Relaxed surfaces of Sr3In2O6 (I4/mmm)

Miller indices refer to the conventional cell with roughly a = 4.1 Å, c = 20.4 Å. A slab's termination, or an adsorbate's site, needn't be the most stable one. Unless it was free, the lattice is the bulk crystal's, which may come from another functional.

A (101) slab (6 In, 18 O and 9 Sr atoms), relaxed in r2SCAN with the first 17 atoms held:
33
Lattice="4.1195 0 0 -2.0597 10.394 0 0 0 26.8626" pbc="T T F"
O 0 2.018 6.45
In 2.06 2.49 6.728
O 2.06 4.328 7.598
Sr 2.06 6.705 7.741
O 0 8.322 7.655
Sr 2.06 10.322 8.062
O 2.06 1.266 8.441
Sr 0 3.724 9.052
O 0 5.979 9.611
In 0 8.052 9.755
O 2.06 8.461 9.805
O 0 1.201 10.488
In 2.06 1.594 10.567
O 2.06 3.618 10.976
Sr 2.06 5.928 11.443
O 0 7.968 11.856
Sr 2.06 9.578 12.181
O 2.06 0.685 12.469
Sr 0 2.897 12.884
O 0 5.231 13.385
In 0 7.26 13.837
O 2.06 7.588 13.954
O 0 0.348 14.564
In 2.06 0.76 14.572
O 2.06 2.837 14.618
Sr 2.06 5.079 15.269
O 0 7.599 15.962
Sr 2.06 8.897 16.326
Sr 0 2.102 16.603
O 2.06 0.561 16.691
O 0 4.483 16.72
In 0 6.309 17.622
O 2.06 6.773 17.918

A (101) slab with CO added as an adsorbate (1 C, 12 In, 37 O and 18 Sr atoms), relaxed in r2SCAN with the first 34 atoms held:
68
Lattice="8.239 0 0 -2.0597 10.394 0 0 0 26.8626" pbc="T T F"
O 0 2.018 6.45
O 4.119 2.018 6.45
In 2.06 2.49 6.728
In 6.179 2.49 6.728
O 2.06 4.328 7.598
O 6.179 4.328 7.598
Sr 2.06 6.705 7.741
Sr 6.179 6.705 7.741
O 0 8.322 7.655
O 4.119 8.322 7.655
Sr 2.06 10.322 8.062
Sr 6.179 10.322 8.062
O 2.06 1.266 8.441
O 6.179 1.266 8.441
Sr 0 3.724 9.052
Sr 4.119 3.724 9.052
O 0 5.979 9.611
O 4.119 5.979 9.611
In 0 8.052 9.755
In 4.119 8.052 9.755
O 2.06 8.461 9.805
O 6.179 8.461 9.805
O 0 1.201 10.488
O 4.119 1.201 10.488
In 2.06 1.594 10.567
In 6.179 1.594 10.567
O 2.06 3.618 10.976
O 6.179 3.618 10.976
Sr 2.06 5.928 11.443
Sr 6.179 5.928 11.443
O 0 7.968 11.856
O 4.119 7.968 11.856
Sr 2.06 9.578 12.181
Sr 6.179 9.578 12.181
O 6.177 0.636 12.439
O 2.055 0.714 12.476
Sr 0.049 2.937 12.842
Sr 4.109 2.872 12.889
O 4.014 5.226 13.37
O 0.109 5.274 13.374
In 4.093 7.249 13.86
In 0.023 7.292 13.869
O 6.17 7.496 14.003
O 2.065 7.776 13.987
O 4.12 0.557 14.545
In 6.213 0.781 14.529
O 6.345 2.845 14.499
O 0.001 0.216 14.555
In 2.028 0.768 14.573
O 1.902 2.84 14.688
Sr 6.231 5.046 15.173
Sr 2.047 5.08 15.293
O 4.005 7.442 16.033
O 0.071 7.504 16.023
Sr 2.057 9.017 16.288
Sr 6.166 8.874 16.359
O 6.175 0.559 16.636
Sr 0.001 2.138 16.566
O 4.254 4.425 16.633
O 2.065 0.504 16.671
Sr 4.114 2.062 16.67
O -0.096 4.505 16.742
In 4.35 6.174 17.681
In -0.183 6.273 17.769
O 6.163 6.956 18.118
O 2.272 7.904 18.566
C 1.799 6.755 18.652
O 2.55 5.718 18.767

A (101) slab with CO added as an adsorbate (1 C, 12 In, 37 O and 18 Sr atoms), relaxed in r2SCAN with the first 34 atoms held:
68
Lattice="8.239 0 0 -2.0597 10.394 0 0 0 26.8626" pbc="T T F"
O 0 2.018 6.45
O 4.119 2.018 6.45
In 2.06 2.49 6.728
In 6.179 2.49 6.728
O 2.06 4.328 7.598
O 6.179 4.328 7.598
Sr 2.06 6.705 7.741
Sr 6.179 6.705 7.741
O 0 8.322 7.655
O 4.119 8.322 7.655
Sr 2.06 10.322 8.062
Sr 6.179 10.322 8.062
O 2.06 1.266 8.441
O 6.179 1.266 8.441
Sr 0 3.724 9.052
Sr 4.119 3.724 9.052
O 0 5.979 9.611
O 4.119 5.979 9.611
In 0 8.052 9.755
In 4.119 8.052 9.755
O 2.06 8.461 9.805
O 6.179 8.461 9.805
O 0 1.201 10.488
O 4.119 1.201 10.488
In 2.06 1.594 10.567
In 6.179 1.594 10.567
O 2.06 3.618 10.976
O 6.179 3.618 10.976
Sr 2.06 5.928 11.443
Sr 6.179 5.928 11.443
O 0 7.968 11.856
O 4.119 7.968 11.856
Sr 2.06 9.578 12.181
Sr 6.179 9.578 12.181
O 6.189 0.633 12.438
O 2.044 0.699 12.466
Sr 0.01 2.918 12.86
Sr 4.098 2.899 12.875
O 0.049 5.254 13.348
O 4.075 5.256 13.384
In 0.022 7.266 13.858
In 4.108 7.283 13.868
O 6.193 7.578 14.028
O 2.06 7.702 13.965
O 4.111 0.452 14.528
In 6.183 0.786 14.533
O 6.185 2.854 14.471
O -0.01 0.319 14.573
In 2.04 0.782 14.557
O 2.032 2.858 14.655
Sr 6.156 5.05 15.163
Sr 2.039 5.096 15.292
O 0.125 7.432 16.032
O 4.057 7.54 16.021
Sr 6.225 8.87 16.336
Sr 2.056 9.023 16.304
O 6.147 0.619 16.649
Sr -0.012 2.078 16.622
Sr 4.1 2.132 16.606
O 2.058 0.5 16.654
O -0.137 4.441 16.657
O 4.199 4.51 16.698
In -0.224 6.185 17.703
In 4.303 6.277 17.738
O 6.193 6.966 18.1
O 1.846 7.893 18.57
C 2.329 6.746 18.653
O 1.584 5.706 18.777

A (101) slab with CO added as an adsorbate (1 C, 12 In, 37 O and 18 Sr atoms), relaxed in r2SCAN with the first 34 atoms held:
68
Lattice="8.239 0 0 -2.0597 10.394 0 0 0 26.8626" pbc="T T F"
O 0 2.018 6.45
O 4.119 2.018 6.45
In 2.06 2.49 6.728
In 6.179 2.49 6.728
O 2.06 4.328 7.598
O 6.179 4.328 7.598
Sr 2.06 6.705 7.741
Sr 6.179 6.705 7.741
O 0 8.322 7.655
O 4.119 8.322 7.655
Sr 2.06 10.322 8.062
Sr 6.179 10.322 8.062
O 2.06 1.266 8.441
O 6.179 1.266 8.441
Sr 0 3.724 9.052
Sr 4.119 3.724 9.052
O 0 5.979 9.611
O 4.119 5.979 9.611
In 0 8.052 9.755
In 4.119 8.052 9.755
O 2.06 8.461 9.805
O 6.179 8.461 9.805
O 0 1.201 10.488
O 4.119 1.201 10.488
In 2.06 1.594 10.567
In 6.179 1.594 10.567
O 2.06 3.618 10.976
O 6.179 3.618 10.976
Sr 2.06 5.928 11.443
Sr 6.179 5.928 11.443
O 0 7.968 11.856
O 4.119 7.968 11.856
Sr 2.06 9.578 12.181
Sr 6.179 9.578 12.181
O 2.098 0.744 12.491
O 6.126 0.685 12.515
Sr 0.041 3.007 12.85
Sr 4.118 2.866 12.903
O 3.917 5.17 13.428
O 0.292 5.285 13.351
O 6.186 7.148 13.675
In 4.112 7.226 13.825
In 0.023 7.288 13.863
O 2.092 7.786 14.021
O 0.03 0.055 14.583
In 1.976 0.758 14.582
In 6.219 0.776 14.593
O 6.375 2.857 14.603
O 4.029 0.577 14.799
O 1.704 2.782 14.783
Sr 2.058 5.062 15.307
Sr 6.112 5.135 15.257
O 4.272 7.527 15.936
O -0.091 7.861 15.918
Sr 2.212 8.826 16.344
Sr -0.136 2.397 16.537
O 6.259 0.565 16.673
O -0.102 4.718 16.665
Sr 6.087 9.062 16.7
O 4.179 4.411 16.753
Sr 4.206 2.017 16.89
O 1.713 0.779 16.993
In 4.158 6.257 17.634
In -0.05 6.534 17.584
O 2.081 6.698 17.719
C 0.076 10.268 17.918
O 6.141 6.839 18.035
O 3.34 0.015 18.258

A (101) slab with CO added as an adsorbate (1 C, 12 In, 37 O and 18 Sr atoms), relaxed in r2SCAN with the first 34 atoms held:
68
Lattice="8.239 0 0 -2.0597 10.394 0 0 0 26.8626" pbc="T T F"
O 0 2.018 6.45
O 4.119 2.018 6.45
In 2.06 2.49 6.728
In 6.179 2.49 6.728
O 2.06 4.328 7.598
O 6.179 4.328 7.598
Sr 2.06 6.705 7.741
Sr 6.179 6.705 7.741
O 0 8.322 7.655
O 4.119 8.322 7.655
Sr 2.06 10.322 8.062
Sr 6.179 10.322 8.062
O 2.06 1.266 8.441
O 6.179 1.266 8.441
Sr 0 3.724 9.052
Sr 4.119 3.724 9.052
O 0 5.979 9.611
O 4.119 5.979 9.611
In 0 8.052 9.755
In 4.119 8.052 9.755
O 2.06 8.461 9.805
O 6.179 8.461 9.805
O 0 1.201 10.488
O 4.119 1.201 10.488
In 2.06 1.594 10.567
In 6.179 1.594 10.567
O 2.06 3.618 10.976
O 6.179 3.618 10.976
Sr 2.06 5.928 11.443
Sr 6.179 5.928 11.443
O 0 7.968 11.856
O 4.119 7.968 11.856
Sr 2.06 9.578 12.181
Sr 6.179 9.578 12.181
O 6.183 0.691 12.504
O 2.026 0.789 12.503
Sr 4.168 2.847 12.881
Sr 0.053 2.944 12.893
O 0.293 5.238 13.374
O 3.899 5.157 13.432
O 6.181 7.145 13.652
In 4.104 7.211 13.824
In 0.019 7.251 13.849
O 2.076 7.769 14.005
O 0.031 0.076 14.637
O 4.061 0.584 14.568
In 1.997 0.706 14.595
In 6.21 0.777 14.598
O 6.355 2.859 14.604
O 1.781 2.697 15.035
Sr 6.135 5.143 15.232
Sr 2.038 5.035 15.337
O 4.272 7.584 15.921
O -0.132 7.742 15.914
Sr 2.158 8.863 16.265
O 6.1 0.536 16.666
Sr -0.242 2.389 16.696
O 4.206 4.514 16.716
O -0.131 4.692 16.684
Sr 6.101 9.07 16.689
Sr 4.07 2.143 16.759
O 2.431 0.101 16.899
In 4.164 6.333 17.625
In -0.056 6.483 17.603
C 1.555 0.739 17.695
O 2.07 6.777 17.745
O 6.155 6.912 18.09
O 1.997 1.788 18.242

A (101) slab (12 In, 36 O and 18 Sr atoms), relaxed in r2SCAN with the first 34 atoms held:
66
Lattice="8.239 0 0 -2.0597 10.394 0 0 0 26.8626" pbc="T T F"
O 0 2.018 6.45
O 4.119 2.018 6.45
In 2.06 2.49 6.728
In 6.179 2.49 6.728
O 2.06 4.328 7.598
O 6.179 4.328 7.598
Sr 2.06 6.705 7.741
Sr 6.179 6.705 7.741
O 0 8.322 7.655
O 4.119 8.322 7.655
Sr 2.06 10.322 8.062
Sr 6.179 10.322 8.062
O 2.06 1.266 8.441
O 6.179 1.266 8.441
Sr 0 3.724 9.052
Sr 4.119 3.724 9.052
O 0 5.979 9.611
O 4.119 5.979 9.611
In 0 8.052 9.755
In 4.119 8.052 9.755
O 2.06 8.461 9.805
O 6.179 8.461 9.805
O 0 1.201 10.488
O 4.119 1.201 10.488
In 2.06 1.594 10.567
In 6.179 1.594 10.567
O 2.06 3.618 10.976
O 6.179 3.618 10.976
Sr 2.06 5.928 11.443
Sr 6.179 5.928 11.443
O 0 7.968 11.856
O 4.119 7.968 11.856
Sr 2.06 9.578 12.181
Sr 6.179 9.578 12.181
O 2.06 0.727 12.495
O 6.172 0.68 12.474
Sr 0.045 2.937 12.853
Sr 4.086 2.851 12.889
O 0.223 5.246 13.372
O 3.933 5.188 13.416
O 6.181 7.213 13.744
In 4.105 7.235 13.833
In 0.018 7.263 13.839
O 2.067 7.745 14.02
O -0.006 0.114 14.563
O 4.117 0.521 14.583
In 2.018 0.718 14.606
In 6.217 0.762 14.576
O 6.367 2.841 14.609
O 1.882 2.79 14.718
Sr 2.051 5.06 15.245
Sr 6.182 5.087 15.254
O 4.203 7.642 15.942
O -0.079 7.686 15.945
Sr 2.075 8.907 16.289
Sr 0.001 2.213 16.534
Sr 6.169 9.015 16.544
O 2.039 0.542 16.73
O 6.189 0.581 16.698
Sr 4.098 2.074 16.659
O 4.147 4.48 16.708
O -0.03 4.559 16.721
In 4.138 6.324 17.584
In -0.017 6.382 17.601
O 2.068 6.805 17.833
O 6.172 6.831 17.997
